Relaxed crystal structures

TiVC2 (P4/nmm), relaxed in r2SCAN:
{"group": "P4/nmm", "origin": 2, "cell": {"a": 2.997, "c": 8.459}, "sites": [["Ti", "2c", 0.25, 0.25, 0.1281], ["V", "2c", 0.25, 0.25, 0.6218], ["C", "2c", 0.25, 0.25, 0.3798], ["C", "2c", 0.25, 0.25, 0.8693]]}

Ti7C5As4 (R-3m), relaxed in r2SCAN:
{"group": "R-3m", "cell": {"a": 3.179, "c": 70.788}, "sites": [["Ti", "3a", 0, 0, 0], ["Ti", "6c", 0, 0, 0.6998], ["Ti", "6c", 0, 0, 0.4497], ["Ti", "6c", 0, 0, 0.1499], ["As", "6c", 0, 0, 0.0585], ["As", "6c", 0, 0, 0.0909], ["C", "6c", 0, 0, 0.3512], ["C", "6c", 0, 0, 0.798], ["C", "3b", 0, 0, 0.5]]}

Ti7C5As4 (R-3m), relaxed in r2SCAN:
{"group": "R-3m", "cell": {"a": 3.063, "c": 84.087}, "sites": [["Ti", "3a", 0, 0, 0], ["Ti", "6c", 0, 0, 0.3619], ["Ti", "6c", 0, 0, 0.4567], ["Ti", "6c", 0, 0, 0.8189], ["As", "6c", 0, 0, 0.0533], ["As", "6c", 0, 0, 0.7652], ["C", "6c", 0, 0, 0.682], ["C", "6c", 0, 0, 0.1364], ["C", "3b", 0, 0, 0.5]]}

Ti3Ge2C2 (R-3m), relaxed in r2SCAN:
{"group": "R-3m", "cell": {"a": 3.094, "c": 33.21}, "sites": [["Ti", "3a", 0, 0, 0], ["Ti", "6c", 0, 0, 0.4041], ["Ge", "6c", 0, 0, 0.1347], ["C", "6c", 0, 0, 0.7054]]}

Ti3Ge2C2 (P-3m1), relaxed in r2SCAN:
{"group": "P-3m1", "cell": {"a": 3.092, "c": 11.185}, "sites": [["Ti", "1a", 0, 0, 0], ["Ti", "2d", "1/3", "2/3", 0.2122], ["Ge", "2c", 0, 0, 0.3916], ["C", "2d", "1/3", "2/3", 0.8854]]}

Ti9Ta11Ge8C16 (R-3m), relaxed in r2SCAN:
{"group": "R-3m", "cell": {"a": 6.256, "c": 49.234}, "sites": [["Ti", "3a", 0, 0, 0], ["Ta", "9e", 0.5, 0, 0], ["C", "18h", 0.1657, 0.8343, 0.0258], ["C", "6c", 0, 0, 0.6926], ["Ta", "18h", 0.8339, 0.1661, 0.0523], ["Ta", "6c", 0, 0, 0.386], ["C", "18h", 0.4998, 0.5002, 0.0792], ["C", "6c", 0, 0, 0.0793], ["Ti", "18h", 0.1666, 0.8334, 0.1017], ["Ti", "6c", 0, 0, 0.7682], ["Ge", "18h", 0.8332, 0.1668, 0.1421], ["Ge", "6c", 0, 0, 0.4754]]}

Ti5V7Ge8C8 (P-3m1), relaxed in r2SCAN:
{"group": "P-3m1", "cell": {"a": 6.069, "c": 10.9}, "sites": [["V", "1a", 0, 0, 0], ["Ti", "3e", 0.5, 0, 0], ["C", "6i", 0.837, 0.163, 0.1162], ["C", "2d", "1/3", "2/3", 0.1184], ["V", "6i", 0.1659, 0.8341, 0.2122], ["Ti", "2d", "1/3", "2/3", 0.7847], ["Ge", "2c", 0, 0, 0.3869], ["Ge", "6i", 0.4972, 0.5028, 0.3894]]}

Ti11Ta9Ge6C16As2 (R-3m), relaxed in r2SCAN:
{"group": "R-3m", "cell": {"a": 6.245, "c": 49.272}, "sites": [["Ti", "3a", 0, 0, 0], ["Ta", "9e", 0.5, 0, 0], ["C", "18h", 0.1663, 0.8337, 0.0258], ["C", "6c", 0, 0, 0.6925], ["Ta", "18h", 0.8334, 0.1666, 0.0521], ["Ti", "6c", 0, 0, 0.3855], ["C", "18h", 0.4989, 0.5011, 0.0785], ["C", "6c", 0, 0, 0.079], ["Ti", "18h", 0.1682, 0.8318, 0.1012], ["Ti", "6c", 0, 0, 0.7681], ["Ge", "18h", 0.8291, 0.1709, 0.142], ["As", "6c", 0, 0, 0.4733]]}

Ti11Ta9Ge6C16Sb2 (R-3m), relaxed in PBEsol:
{"group": "R-3m", "cell": {"a": 6.224, "c": 49.569}, "sites": [["Ti", "3a", 0, 0, 0], ["Ta", "9e", 0.5, 0, 0], ["C", "18h", 0.1665, 0.8335, 0.0255], ["C", "6c", 0, 0, 0.6922], ["Ta", "18h", 0.8334, 0.1666, 0.0514], ["Ti", "6c", 0, 0, 0.3849], ["C", "18h", 0.4988, 0.5012, 0.0777], ["C", "6c", 0, 0, 0.0776], ["Ti", "18h", 0.1646, 0.8354, 0.0996], ["Ti", "6c", 0, 0, 0.767], ["Ge", "18h", 0.8303, 0.1697, 0.1414], ["Sb", "6c", 0, 0, 0.4731]]}

Ti9Ta11Sn2Ge6C16 (R-3m), relaxed in PBEsol:
{"group": "R-3m", "cell": {"a": 6.233, "c": 49.779}, "sites": [["Ti", "3a", 0, 0, 0], ["Ta", "9e", 0.5, 0, 0], ["C", "18h", 0.1656, 0.8344, 0.0253], ["C", "6c", 0, 0, 0.6922], ["Ta", "18h", 0.8337, 0.1663, 0.0514], ["Ta", "6c", 0, 0, 0.3852], ["C", "18h", 0.5001, 0.4999, 0.078], ["C", "6c", 0, 0, 0.0776], ["Ti", "18h", 0.164, 0.836, 0.0994], ["Ti", "6c", 0, 0, 0.767], ["Ge", "18h", 0.8354, 0.1646, 0.1413], ["Sn", "6c", 0, 0, 0.4738]]}

Ti8Mo3Ge4C9 (R-3m), relaxed in PBEsol:
{"group": "R-3m", "cell": {"a": 3.054, "c": 104.26}, "sites": [["Mo", "3a", 0, 0, 0], ["Mo", "6c", 0, 0, 0.7145], ["Ti", "6c", 0, 0, 0.3569], ["Ti", "6c", 0, 0, 0.0702], ["Ti", "6c", 0, 0, 0.4656], ["Ti", "6c", 0, 0, 0.8219], ["Ge", "6c", 0, 0, 0.7564], ["Ge", "6c", 0, 0, 0.7797], ["C", "6c", 0, 0, 0.6788], ["C", "6c", 0, 0, 0.0357], ["C", "6c", 0, 0, 0.3934], ["C", "6c", 0, 0, 0.1426], ["C", "3b", 0, 0, 0.5]]}

Hf3Ti4Nb9Ge8C12 (R3m), relaxed in r2SCAN:
{"group": "R3m", "cell": {"a": 6.337, "c": 42.157}, "sites": [["Ge", "3a", 0, 0, 0.0295], ["Ge", "9b", 0.493, 0.507, 0.0297], ["Nb", "9b", 0.8343, 0.1657, 0.0765], ["Ti", "3a", 0, 0, 0.4114], ["C", "9b", 0.1652, 0.8348, 0.1053], ["C", "3a", 0, 0, 0.7719], ["Hf", "9b", 0.5005, 0.4995, 0.1375], ["Ti", "3a", 0, 0, 0.1379], ["C", "9b", 0.8358, 0.1642, 0.1691], ["C", "3a", 0, 0, 0.503], ["Nb", "9b", 0.1656, 0.8344, 0.2], ["Ti", "3a", 0, 0, 0.8663], ["C", "9b", 0.5015, 0.4985, 0.2305], ["C", "3a", 0, 0, 0.2306], ["Nb", "9b", 0.8341, 0.1659, 0.2582], ["Ti", "3a", 0, 0, 0.591], ["Ge", "9b", 0.1738, 0.8262, 0.3056], ["Ge", "3a", 0, 0, 0.9725]]}

Ti2V3CrB2C4 (Amm2), relaxed in r2SCAN:
{"group": "Amm2", "cell": {"a": 2.987, "b": 3.002, "c": 24.868}, "sites": [["Ti", "2a", 0, 0, 0.1254], ["Ti", "2b", 0.5, 0, 0.8745], ["V", "2b", 0.5, 0, 0.5444], ["V", "2b", 0.5, 0, 0.7072], ["V", "2a", 0, 0, 0.2917], ["Cr", "2a", 0, 0, 0.4532], ["B", "2a", 0, 0, 0.0187], ["B", "2b", 0.5, 0, 0.9775], ["C", "2b", 0.5, 0, 0.6243], ["C", "2a", 0, 0, 0.2088], ["C", "2b", 0.5, 0, 0.7908], ["C", "2a", 0, 0, 0.3745]]}

Ti2V3CrB2C4 (Amm2), relaxed in PBEsol:
{"group": "Amm2", "cell": {"a": 2.967, "b": 2.972, "c": 24.739}, "sites": [["Ti", "2a", 0, 0, 0.1254], ["Ti", "2b", 0.5, 0, 0.8749], ["V", "2b", 0.5, 0, 0.5445], ["V", "2b", 0.5, 0, 0.7073], ["V", "2a", 0, 0, 0.2924], ["Cr", "2a", 0, 0, 0.4531], ["B", "2a", 0, 0, 0.0178], ["B", "2b", 0.5, 0, 0.9771], ["C", "2b", 0.5, 0, 0.6247], ["C", "2a", 0, 0, 0.2091], ["C", "2b", 0.5, 0, 0.791], ["C", "2a", 0, 0, 0.3748]]}

Ti3V8CrB4C8 (Amm2), relaxed in r2SCAN:
{"group": "Amm2", "cell": {"a": 5.94, "b": 3.013, "c": 24.971}, "sites": [["Ti", "2a", 0, 0, 0.1268], ["Cr", "2b", 0.5, 0, 0.1291], ["Ti", "4c", 0.2491, 0, 0.8739], ["V", "4c", 0.2551, 0, 0.5486], ["V", "4c", 0.2502, 0, 0.7085], ["V", "2a", 0, 0, 0.2922], ["V", "2b", 0.5, 0, 0.2921], ["V", "2a", 0, 0, 0.455], ["V", "2b", 0.5, 0, 0.4536], ["B", "2a", 0, 0, 0.0226], ["B", "2b", 0.5, 0, 0.0199], ["B", "4c", 0.2493, 0, 0.9806], ["C", "4c", 0.2561, 0, 0.6259], ["C", "2a", 0, 0, 0.2094], ["C", "2b", 0.5, 0, 0.2079], ["C", "4c", 0.2499, 0, 0.7909], ["C", "2a", 0, 0, 0.3751], ["C", "2b", 0.5, 0, 0.3744]]}

TiV2BC2 (Cmcm), relaxed in r2SCAN:
{"group": "Cmcm", "cell": {"a": 3.026, "b": 25.025, "c": 2.989}, "sites": [["Ti", "4c", 0, 0.873, 0.25], ["V", "4c", 0, 0.5466, 0.25], ["V", "4c", 0, 0.7089, 0.25], ["B", "4c", 0, 0.9793, 0.25], ["C", "4c", 0, 0.6255, 0.25], ["C", "4c", 0, 0.7907, 0.25]]}

Ti2VCrBC3 (Cmcm), relaxed in r2SCAN:
{"group": "Cmcm", "cell": {"a": 3.005, "b": 33.321, "c": 3.001}, "sites": [["Ti", "4c", 0, 0.9078, 0.25], ["Ti", "4c", 0, 0.6555, 0.25], ["V", "4c", 0, 0.782, 0.25], ["Cr", "4c", 0, 0.5329, 0.25], ["B", "4c", 0, 0.9845, 0.25], ["C", "4c", 0, 0.5909, 0.25], ["C", "4c", 0, 0.8433, 0.25], ["C", "4c", 0, 0.7196, 0.25]]}

Ti2V3CrB2C4 (Pmmn), relaxed in r2SCAN:
{"group": "Pmmn", "origin": 2, "cell": {"a": 2.993, "b": 2.975, "c": 24.859}, "sites": [["V", "2b", 0.25, 0.75, 0.0334], ["B", "2b", 0.25, 0.75, 0.9391], ["B", "2a", 0.25, 0.25, 0.8987], ["Cr", "2a", 0.25, 0.25, 0.1252], ["V", "2a", 0.25, 0.25, 0.7976], ["C", "2a", 0.25, 0.25, 0.2008], ["Ti", "2a", 0.25, 0.25, 0.2858], ["C", "2a", 0.25, 0.25, 0.7154], ["Ti", "2a", 0.25, 0.25, 0.6271], ["C", "2a", 0.25, 0.25, 0.3744], ["V", "2a", 0.25, 0.25, 0.4584], ["C", "2a", 0.25, 0.25, 0.541]]}
